Relaxed structures from a DFT study of these cases:
- O in place of one Pd atom in the top plane of the Pd(111) surface
- O in place of one Pd atom 2.3 Å below the Pd(111) surface
- O in place of one Pd atom 4.5 Å below the Pd(111) surface

They can include metastable forms, forms that only their symmetry keeps from distorting, and reference structures, such as a clean host or a free molecule. Many lattices were held, and may come from another functional. Learned potentials proposed many of the starting structures, and made any amorphous part.

A slab (1 O and 53 Pd atoms), relaxed in rev-vdW-DF2 with the first 18 atoms held:
54
Lattice="8.2915 0 0 -4.1457 7.1806 0 0 0 24.8" pbc="T T F"
Pd 0 1.596 5.5
Pd 2.764 1.596 5.5
Pd 5.528 1.596 5.5
Pd -1.382 3.989 5.5
Pd 1.382 3.989 5.5
Pd 4.146 3.989 5.5
Pd -2.764 6.383 5.5
Pd 0 6.383 5.5
Pd 2.764 6.383 5.5
Pd 1.382 0.798 7.757
Pd 4.146 0.798 7.757
Pd 6.91 0.798 7.757
Pd 0 3.191 7.757
Pd 2.764 3.191 7.757
Pd 5.528 3.191 7.757
Pd -1.382 5.585 7.757
Pd 1.382 5.585 7.757
Pd 4.146 5.585 7.757
Pd 2.759 -0.001 9.999
Pd 5.523 0 9.997
Pd 1.379 2.39 9.999
Pd 4.145 2.393 10.008
Pd 6.902 2.393 10.013
Pd -0.012 4.78 10.002
Pd 2.761 4.784 9.996
Pd 5.523 4.781 10.013
Pd 4.143 7.179 9.999
Pd 1.375 3.992 12.236
Pd -0.001 6.376 12.236
Pd 2.767 6.385 12.234
Pd 0.003 1.599 12.251
Pd 2.768 1.598 12.253
Pd 5.525 1.598 12.269
Pd -1.406 3.976 12.298
Pd 4.146 3.986 12.269
Pd -2.759 6.384 12.251
Pd 1.405 0.812 14.487
Pd 4.153 0.801 14.505
Pd 6.932 0.813 14.49
Pd 0.021 3.212 14.501
Pd 2.769 3.196 14.505
Pd -1.354 5.594 14.5
Pd 1.412 5.602 14.465
Pd 4.17 5.598 14.49
Pd 5.464 3.156 14.608
Pd 0.075 0.045 16.746
Pd 5.589 0.035 16.72
Pd 2.819 0.052 16.745
Pd 1.453 2.417 16.745
O 5.209 3.01 16.676
Pd 2.825 4.823 16.72
Pd -1.201 2.419 16.837
Pd -2.651 4.934 16.837
Pd 0.121 4.858 16.754

A slab (1 O and 53 Pd atoms), relaxed in rev-vdW-DF2 with the first 18 atoms held:
54
Lattice="8.2915 0 0 -4.1457 7.1806 0 0 0 24.8" pbc="T T F"
Pd 0 1.596 5.5
Pd 2.764 1.596 5.5
Pd 5.528 1.596 5.5
Pd -1.382 3.989 5.5
Pd 1.382 3.989 5.5
Pd 4.146 3.989 5.5
Pd -2.764 6.383 5.5
Pd 0 6.383 5.5
Pd 2.764 6.383 5.5
Pd 1.382 0.798 7.757
Pd 4.146 0.798 7.757
Pd 6.91 0.798 7.757
Pd 0 3.191 7.757
Pd 2.764 3.191 7.757
Pd 5.528 3.191 7.757
Pd -1.382 5.585 7.757
Pd 1.382 5.585 7.757
Pd 4.146 5.585 7.757
Pd 0 0 9.997
Pd 2.767 0 10.004
Pd 5.527 0.003 10.007
Pd 1.385 2.391 10
Pd 4.145 2.394 10.01
Pd 6.907 2.393 10.006
Pd -2.762 4.785 10.004
Pd 0.003 4.785 9.999
Pd 2.768 4.787 10
Pd -0.002 1.6 12.247
Pd 1.389 3.986 12.248
Pd -2.766 6.385 12.241
Pd 2.76 6.383 12.247
Pd 2.769 1.598 12.268
Pd 5.522 1.6 12.275
Pd -1.38 3.99 12.257
Pd 4.147 3.985 12.268
Pd 0.001 6.382 12.257
Pd 1.381 0.803 14.475
Pd 4.148 0.817 14.545
Pd 6.902 0.803 14.491
Pd -0.011 3.194 14.51
Pd 2.789 3.178 14.542
Pd 5.513 3.181 14.545
Pd -1.386 5.589 14.487
Pd 1.375 5.594 14.51
Pd 4.141 5.584 14.475
Pd 2.749 0.011 16.721
Pd 1.381 2.405 16.722
Pd 2.754 4.784 16.721
Pd 5.511 4.797 16.721
Pd -4.127 7.171 16.708
Pd -1.359 2.436 16.806
Pd -0.006 4.792 16.759
Pd 1.358 7.142 16.806
O 5.58 1.567 17.828

A slab (1 O and 53 Pd atoms), relaxed in rev-vdW-DF2 with the first 18 atoms held:
54
Lattice="8.2915 0 0 -4.1457 7.1806 0 0 0 24.8" pbc="T T F"
Pd 0 1.596 5.5
Pd 2.764 1.596 5.5
Pd 5.528 1.596 5.5
Pd -1.382 3.989 5.5
Pd 1.382 3.989 5.5
Pd 4.146 3.989 5.5
Pd -2.764 6.383 5.5
Pd 0 6.383 5.5
Pd 2.764 6.383 5.5
Pd 1.382 0.798 7.757
Pd 4.146 0.798 7.757
Pd 6.91 0.798 7.757
Pd 0 3.191 7.757
Pd 2.764 3.191 7.757
Pd 5.528 3.191 7.757
Pd -1.382 5.585 7.757
Pd 1.382 5.585 7.757
Pd 4.146 5.585 7.757
Pd 0.001 0 9.995
Pd 2.765 0.003 10.002
Pd 5.527 0.002 10.003
Pd 1.384 2.394 10.005
Pd 4.145 2.394 10.011
Pd 6.908 2.393 10.003
Pd -0.002 4.788 9.999
Pd 2.765 4.785 10.005
Pd 5.526 4.785 10.002
Pd 0.002 1.592 12.244
Pd -2.763 6.383 12.246
Pd 2.768 6.384 12.244
Pd 2.764 1.596 12.27
Pd 5.521 1.6 12.262
Pd -1.387 3.992 12.253
Pd 1.38 3.991 12.25
Pd 4.145 3.99 12.27
Pd -0.004 6.386 12.253
Pd 1.386 0.804 14.514
Pd 4.143 0.829 14.537
Pd 6.908 0.799 14.472
Pd 0 3.192 14.48
Pd 2.779 3.183 14.527
Pd 5.5 3.179 14.536
Pd -1.371 5.579 14.514
Pd 1.382 5.586 14.48
Pd 4.143 5.579 14.514
Pd 5.523 0.041 16.708
Pd 8.285 0.004 16.732
Pd 6.872 2.378 16.707
Pd -2.752 4.776 16.737
Pd -1.367 7.176 16.738
Pd 1.4 2.321 16.764
Pd -0.033 4.807 16.803
Pd 2.837 4.809 16.764
O 1.438 3.958 17.881

A slab (1 O and 53 Pd atoms), relaxed in rev-vdW-DF2 with the first 18 atoms held:
54
Lattice="8.2915 0 0 -4.1457 7.1806 0 0 0 24.8" pbc="T T F"
Pd 0 1.596 5.5
Pd 2.764 1.596 5.5
Pd 5.528 1.596 5.5
Pd -1.382 3.989 5.5
Pd 1.382 3.989 5.5
Pd 4.146 3.989 5.5
Pd -2.764 6.383 5.5
Pd 0 6.383 5.5
Pd 2.764 6.383 5.5
Pd 1.382 0.798 7.757
Pd 4.146 0.798 7.757
Pd 6.91 0.798 7.757
Pd 0 3.191 7.757
Pd 2.764 3.191 7.757
Pd 5.528 3.191 7.757
Pd -1.382 5.585 7.757
Pd 1.382 5.585 7.757
Pd 4.146 5.585 7.757
Pd 0 0 9.995
Pd 2.768 0.002 10.012
Pd 5.524 0.002 10.012
Pd 1.383 2.393 10.003
Pd 4.146 2.389 10.012
Pd 6.908 2.393 10.003
Pd -2.763 4.787 9.994
Pd 0 4.789 10.003
Pd 2.764 4.787 9.995
Pd 0.001 1.593 12.245
Pd -1.383 3.99 12.245
Pd 1.385 3.99 12.245
Pd 4.147 3.987 12.24
Pd -2.761 6.383 12.24
Pd 2.763 6.383 12.24
Pd 2.79 1.58 12.281
Pd 5.503 1.58 12.281
Pd 0.001 6.412 12.281
Pd 1.407 0.8 14.465
Pd 6.886 0.8 14.465
Pd 0.001 3.19 14.475
Pd 2.774 3.167 14.465
Pd 5.519 3.167 14.465
Pd -1.366 5.603 14.465
Pd 1.368 5.603 14.465
Pd 4.147 5.584 14.47
O 4.146 0.796 15.968
Pd -1.365 2.401 16.726
Pd 1.366 2.401 16.725
Pd 0.001 4.767 16.725
Pd 2.77 4.789 16.729
Pd 5.523 4.788 16.729
Pd 4.146 7.173 16.73
Pd 4.146 2.554 16.771
Pd -1.522 7.098 16.771
Pd 1.523 7.098 16.771

A slab (1 O and 53 Pd atoms), relaxed in rev-vdW-DF2 with the first 18 atoms held:
54
Lattice="8.2915 0 0 -4.1457 7.1806 0 0 0 24.8" pbc="T T F"
Pd 0 1.596 5.5
Pd 2.764 1.596 5.5
Pd 5.528 1.596 5.5
Pd -1.382 3.989 5.5
Pd 1.382 3.989 5.5
Pd 4.146 3.989 5.5
Pd -2.764 6.383 5.5
Pd 0 6.383 5.5
Pd 2.764 6.383 5.5
Pd 1.382 0.798 7.757
Pd 4.146 0.798 7.757
Pd 6.91 0.798 7.757
Pd 0 3.191 7.757
Pd 2.764 3.191 7.757
Pd 5.528 3.191 7.757
Pd -1.382 5.585 7.757
Pd 1.382 5.585 7.757
Pd 4.146 5.585 7.757
Pd 0.007 0.005 10.009
Pd 2.77 0.004 10.012
Pd 1.38 2.399 10.002
Pd 4.137 2.401 9.989
Pd 6.904 2.39 10.014
Pd -2.756 4.79 10.009
Pd 0.004 4.782 10.002
Pd 2.769 4.79 10
Pd 1.384 7.17 9.989
Pd 5.526 1.595 12.196
Pd 0.031 1.611 12.269
Pd 2.78 1.6 12.269
Pd -1.353 4.009 12.269
Pd 1.409 4.005 12.268
Pd 4.159 4.003 12.255
Pd -2.744 6.394 12.262
Pd 0.012 6.395 12.269
Pd 2.782 6.388 12.255
O 5.145 1.374 14.134
Pd 1.442 0.815 14.506
Pd 0.05 3.22 14.516
Pd 2.803 3.188 14.507
Pd -1.337 5.629 14.507
Pd 1.399 5.621 14.507
Pd 4.193 5.612 14.513
Pd 6.985 0.777 14.563
Pd 5.547 3.266 14.564
Pd 2.855 0.052 16.675
Pd 0.082 0.031 16.803
Pd 5.574 0.023 16.768
Pd -1.328 2.425 16.809
Pd 1.44 2.422 16.771
Pd 4.189 2.422 16.769
Pd -2.696 4.843 16.803
Pd 0.054 4.823 16.771
Pd 2.818 4.818 16.759

A slab (1 O and 53 Pd atoms), relaxed in rev-vdW-DF2 with the first 18 atoms held:
54
Lattice="8.2915 0 0 -4.1457 7.1806 0 0 0 24.8" pbc="T T F"
Pd 0 1.596 5.5
Pd 2.764 1.596 5.5
Pd 5.528 1.596 5.5
Pd -1.382 3.989 5.5
Pd 1.382 3.989 5.5
Pd 4.146 3.989 5.5
Pd -2.764 6.383 5.5
Pd 0 6.383 5.5
Pd 2.764 6.383 5.5
Pd 1.382 0.798 7.757
Pd 4.146 0.798 7.757
Pd 6.91 0.798 7.757
Pd 0 3.191 7.757
Pd 2.764 3.191 7.757
Pd 5.528 3.191 7.757
Pd -1.382 5.585 7.757
Pd 1.382 5.585 7.757
Pd 4.146 5.585 7.757
Pd 1.383 2.394 9.996
Pd 4.145 2.386 9.989
Pd 6.908 2.394 9.996
Pd -2.757 4.791 9.989
Pd 0 4.811 10.026
Pd 2.757 4.791 9.989
Pd -1.361 7.168 10.025
Pd 1.361 7.169 10.026
Pd 4.145 7.179 9.996
Pd 0 1.596 12.242
Pd 2.77 1.578 12.223
Pd 5.52 1.578 12.223
Pd -1.37 4.005 12.224
Pd 1.369 4.004 12.223
Pd 4.145 3.989 12.212
Pd -2.745 6.386 12.224
Pd 2.744 6.386 12.223
O -0.002 6.383 13.36
Pd 1.376 0.801 14.477
Pd 4.145 0.847 14.483
Pd 6.914 0.801 14.477
Pd -0.001 3.186 14.477
Pd 2.763 3.192 14.452
Pd 5.526 3.192 14.452
Pd -1.425 5.561 14.486
Pd 1.423 5.561 14.483
Pd 4.145 5.585 14.452
Pd 0 0.002 16.734
Pd -1.382 2.395 16.734
Pd 1.381 2.395 16.734
Pd 4.145 2.383 16.702
Pd -2.754 4.795 16.702
Pd 2.752 4.795 16.701
Pd 2.762 0.003 16.766
Pd 5.528 0.002 16.765
Pd 0 4.787 16.766

A slab (1 O and 53 Pd atoms), relaxed in rev-vdW-DF2 with the first 18 atoms held:
54
Lattice="8.2915 0 0 -4.1457 7.1806 0 0 0 24.8" pbc="T T F"
Pd 0 1.596 5.5
Pd 2.764 1.596 5.5
Pd 5.528 1.596 5.5
Pd -1.382 3.989 5.5
Pd 1.382 3.989 5.5
Pd 4.146 3.989 5.5
Pd -2.764 6.383 5.5
Pd 0 6.383 5.5
Pd 2.764 6.383 5.5
Pd 1.382 0.798 7.757
Pd 4.146 0.798 7.757
Pd 6.91 0.798 7.757
Pd 0 3.191 7.757
Pd 2.764 3.191 7.757
Pd 5.528 3.191 7.757
Pd -1.382 5.585 7.757
Pd 1.382 5.585 7.757
Pd 4.146 5.585 7.757
Pd 0.017 0.006 9.987
Pd 5.513 0.006 10.003
Pd 1.385 2.376 9.987
Pd 4.141 2.392 10.008
Pd 6.902 2.398 10.016
Pd -2.765 4.793 10.008
Pd -0.013 4.797 10.003
Pd 2.761 4.789 9.987
Pd -1.361 7.169 10.04
Pd 1.355 3.942 12.221
Pd 2.79 6.43 12.22
Pd -0.01 1.601 12.257
Pd 2.756 1.577 12.254
Pd 5.493 1.59 12.263
Pd -1.394 4.022 12.263
Pd 4.146 3.989 12.257
Pd -2.752 6.399 12.254
O 0.922 5.85 12.611
Pd 1.345 0.82 14.5
Pd 4.099 0.815 14.496
Pd 6.867 0.828 14.517
Pd -0.047 3.213 14.518
Pd 2.741 3.203 14.502
Pd 5.5 3.208 14.505
Pd -1.42 5.617 14.496
Pd 4.124 5.6 14.502
Pd 1.329 5.616 14.561
Pd 2.701 0.037 16.754
Pd 8.223 0.036 16.762
Pd 5.453 0.056 16.8
Pd 1.318 2.436 16.762
Pd 4.083 2.445 16.774
Pd 6.841 2.434 16.788
Pd -0.085 4.825 16.8
Pd 2.673 4.84 16.76
Pd 5.452 4.817 16.774
